Relaxed structures: P21/c Ba2TiO4(010) on Imma MgB7(001)

1 cell of Ba2TiO4(010) on 1 of MgB7(001), with [100] along [100]; the film is strained by +1.6% and −4.5% in the plane and +1.1% along its normal. The learned potential PET-MAD placed the film on the substrate, for up to three pairs of terminations. DFT then relaxed up to 6 Å on each side of the interface, with the rest of the substrate held and the rest of the film rigid, and the same atoms of each slab alone.

The interface (112 B, 20 Ba, 16 Mg, 40 O and 10 Ti atoms), relaxed in r2SCAN+rVV10:
198
Lattice="5.9545 0 0 0 10.416 0 0 0 50.4" pbc="T T F"
Mg 4.224 2.604 7.209
B 2.976 0.795 7.812
B 2.973 4.412 7.809
B 2.128 5.84 7.979
B 3.811 5.856 7.977
B 2.132 9.782 7.976
B 3.813 9.765 7.977
Mg 0.066 7.788 8.069
B 0.018 1.772 8.44
B 0.018 3.437 8.44
B 4.506 0.82 8.743
B 1.458 0.854 8.723
B 1.456 4.353 8.726
B 4.503 4.387 8.746
B 2.967 6.96 9.05
B 2.97 8.664 9.05
B 2.972 1.749 9.336
B 2.972 3.457 9.336
B 1.463 6.008 9.562
B 4.486 6.025 9.562
B 1.463 9.613 9.559
B 4.486 9.598 9.562
B 5.952 6.729 10.134
B 5.952 8.891 10.128
B 2.047 0.68 10.466
B 3.905 0.677 10.47
B 2.049 4.525 10.467
B 3.904 4.53 10.472
Mg 0.053 2.602 10.586
B 2.976 6.04 10.611
B 2.977 9.583 10.612
Mg 1.499 7.813 11.214
Mg 4.457 7.813 11.222
B 0.001 6.072 11.803
B 0 9.551 11.8
B 0.939 0.661 11.902
B 5.013 0.662 11.9
B 0.94 4.546 11.902
B 5.014 4.545 11.9
Mg 2.977 2.604 12.127
B 2.977 6.684 12.29
B 2.977 8.94 12.29
B 1.471 6.022 12.862
B 4.483 6.022 12.862
B 1.471 9.601 12.862
B 4.483 9.601 12.862
B 0 1.733 13.025
B 0 3.475 13.025
B 0 6.941 13.421
B 0 8.683 13.421
B 1.471 0.815 13.585
B 4.483 0.815 13.585
B 1.471 4.394 13.585
B 4.484 4.394 13.585
B 2.977 1.476 14.157
B 2.977 3.732 14.157
Mg 2.977 7.812 14.32
B 0.927 5.874 14.545
B 5.027 5.874 14.545
B 0.927 9.75 14.545
B 5.027 9.75 14.545
B 0 0.861 14.65
B 0 4.347 14.65
Mg 1.489 2.604 15.247
Mg 4.466 2.604 15.247
B 2.977 0.861 15.843
B 2.977 4.347 15.843
B 2.05 5.874 15.948
B 3.904 5.874 15.948
B 2.05 9.75 15.948
B 3.904 9.75 15.948
Mg 0 7.812 16.173
B 0 1.476 16.336
B 0 3.732 16.336
B 1.506 0.815 16.908
B 4.448 0.815 16.908
B 1.506 4.394 16.908
B 4.448 4.394 16.908
B 2.977 6.941 17.072
B 2.977 8.683 17.072
B 2.977 1.733 17.468
B 2.977 3.475 17.468
B 1.506 6.022 17.631
B 4.448 6.022 17.631
B 1.506 9.601 17.631
B 4.448 9.601 17.631
B 0 6.684 18.203
B 0 8.94 18.203
Mg 0.12 2.579 18.381
B 2.043 0.652 18.59
B 3.908 0.652 18.581
B 2.055 4.565 18.583
B 3.91 4.568 18.578
B 2.981 6.093 18.695
B 2.974 9.556 18.716
Mg 1.487 7.819 19.326
Mg 4.468 7.823 19.329
Mg 3.12 2.602 19.915
B 0.006 6.048 19.905
B 5.942 9.557 19.913
B 0.928 0.658 20.002
B 5.017 0.664 19.991
B 0.945 4.529 19.986
B 5.035 4.525 19.984
B 2.986 6.738 20.406
B 2.965 8.915 20.446
B 1.558 6.011 20.944
B 4.418 6.003 20.947
B 0.001 1.737 21.048
B 0.018 3.393 21.011
B 1.435 9.613 20.979
B 4.474 9.632 20.975
B 0.008 6.927 21.498
B 5.934 8.716 21.553
B 1.45 0.891 21.705
B 4.475 0.914 21.676
B 1.566 4.28 21.693
B 4.435 4.252 21.683
B 2.971 1.741 22.028
B 2.989 3.387 22.051
B 5.181 5.64 22.43
B 0.817 5.686 22.435
B 0.037 4.293 22.457
B 5.935 1.016 22.694
B 0.809 9.827 22.679
B 5.079 9.926 22.663
Mg 2.932 9.878 22.781
O 5.941 1.734 23.942
Mg 1.892 2.368 24.14
Ba 4.851 7.609 24.281
Ba 4.738 3.783 25.204
Ti 4.854 0.514 25.285
O 3.277 1.414 25.442
O 1.613 3.914 25.41
O 3.538 6.1 25.831
O 0.737 6.984 25.883
Ti 1.859 5.584 26.177
O 4.444 9.361 26.155
Ba 1.83 9.351 26.462
O 0.095 1.056 26.551
Ba 1.955 2.611 27.791
O 4.612 3.825 27.755
O 1.656 5.264 27.936
Ba 4.967 6.685 27.928
Ba 4.967 0.303 28.968
O 2.288 0.155 29.132
O 0.348 8.46 29.272
Ti 4.903 3.753 29.521
O 3.219 7.781 29.567
O 0.329 2.682 29.927
Ti 1.935 8.97 29.974
O 3.365 3.182 30.27
O 5.252 5.367 30.289
Ba 1.971 5.457 30.459
O 4.996 0.168 31.581
Ba 1.831 1.468 31.686
Ba 4.938 7.768 31.666
O 1.779 9.078 31.771
Ba 4.801 3.777 32.885
O 1.516 3.866 33.067
O 3.407 6.043 33.069
Ti 4.838 0.268 33.378
O 0.492 6.561 33.416
O 3.471 1.351 33.804
Ti 1.858 5.476 33.84
O 0.431 0.839 34.148
O 4.498 9.073 34.15
Ba 1.824 8.988 34.333
O 4.753 3.871 35.447
Ba 4.808 6.677 35.533
Ba 1.966 2.562 35.55
O 2.02 5.377 35.637
Ba 4.949 0.251 36.758
O 2.273 0.161 36.928
O 0.386 8.392 36.95
Ti 4.912 3.761 37.244
O 3.302 7.889 37.286
O 0.329 2.682 37.663
Ti 1.935 8.97 37.711
O 3.376 3.17 37.998
O 5.215 5.392 38.006
Ba 1.927 5.497 38.154
Ba 1.926 1.45 39.417
O 4.994 0.355 39.453
Ba 4.861 7.875 39.53
O 1.774 9.048 39.501
Ba 4.779 4.101 40.523
O 3.131 6.117 40.553
O 1.434 3.678 40.813
O 0.329 6.345 41.194
Ti 4.998 0.444 41.266
Ti 1.791 5.337 41.521
O 4.032 1.926 41.794
O 4.286 9.301 41.793
O 0.789 0.56 41.855
Ba 1.839 8.586 41.965
Ba 2.013 2.45 43.11
O 2.213 4.93 43.195

The strained slab of P21/c Ba2TiO4(010) alone (20 Ba, 40 O and 10 Ti atoms), relaxed in r2SCAN+rVV10:
70
Lattice="5.9545 0 0 0 10.416 0 0 0 33.6" pbc="T T F"
O 5.222 10.139 7.216
Ba 4.965 7.675 7.297
Ba 4.809 3.422 8.47
O 1.325 4.106 8.605
O 3.751 5.82 8.582
O 1.002 7.142 8.654
Ti 4.776 0.162 8.88
O 3.311 1.175 9.176
Ti 1.998 5.673 9.158
O 4.415 8.934 9.61
O 0.155 0.947 9.861
Ba 1.798 9.348 9.876
Ba 1.898 2.692 10.89
O 4.743 3.851 10.919
O 1.981 5.558 10.964
Ba 4.915 6.676 10.997
Ba 4.923 0.321 12.247
O 2.257 0.207 12.388
O 0.393 8.427 12.416
Ti 4.916 3.774 12.71
O 3.282 7.862 12.753
O 0.338 2.706 13.114
Ti 1.944 8.995 13.161
O 3.374 3.206 13.457
O 5.261 5.391 13.476
Ba 1.98 5.481 13.646
O 5.005 0.192 14.768
Ba 1.839 1.492 14.873
Ba 4.947 7.792 14.853
O 1.788 9.102 14.958
Ba 4.809 3.801 16.073
O 1.525 3.89 16.254
O 3.416 6.067 16.256
Ti 4.847 0.293 16.565
O 0.501 6.585 16.603
O 3.48 1.375 16.991
Ti 1.867 5.5 17.027
O 0.44 0.863 17.335
O 4.507 9.097 17.337
Ba 1.833 9.012 17.52
O 4.762 3.895 18.634
Ba 1.975 2.586 18.737
Ba 4.817 6.701 18.721
O 2.029 5.402 18.825
Ba 4.958 0.275 19.945
O 2.282 0.185 20.115
O 0.395 8.416 20.137
Ti 4.921 3.785 20.431
O 3.311 7.914 20.473
O 0.338 2.706 20.85
Ti 1.944 8.995 20.898
O 3.385 3.194 21.185
O 5.224 5.416 21.194
Ba 1.936 5.522 21.341
O 5.003 0.38 22.64
Ba 1.935 1.474 22.604
Ba 4.869 7.899 22.717
O 1.783 9.073 22.688
Ba 4.787 4.125 23.71
O 3.14 6.141 23.74
O 1.443 3.702 24.001
O 0.338 6.37 24.381
Ti 5.007 0.468 24.453
Ti 1.8 5.361 24.708
O 0.798 0.584 25.042
O 4.041 1.95 24.981
O 4.295 9.325 24.98
Ba 1.847 8.611 25.151
Ba 2.022 2.474 26.297
O 2.222 4.954 26.382
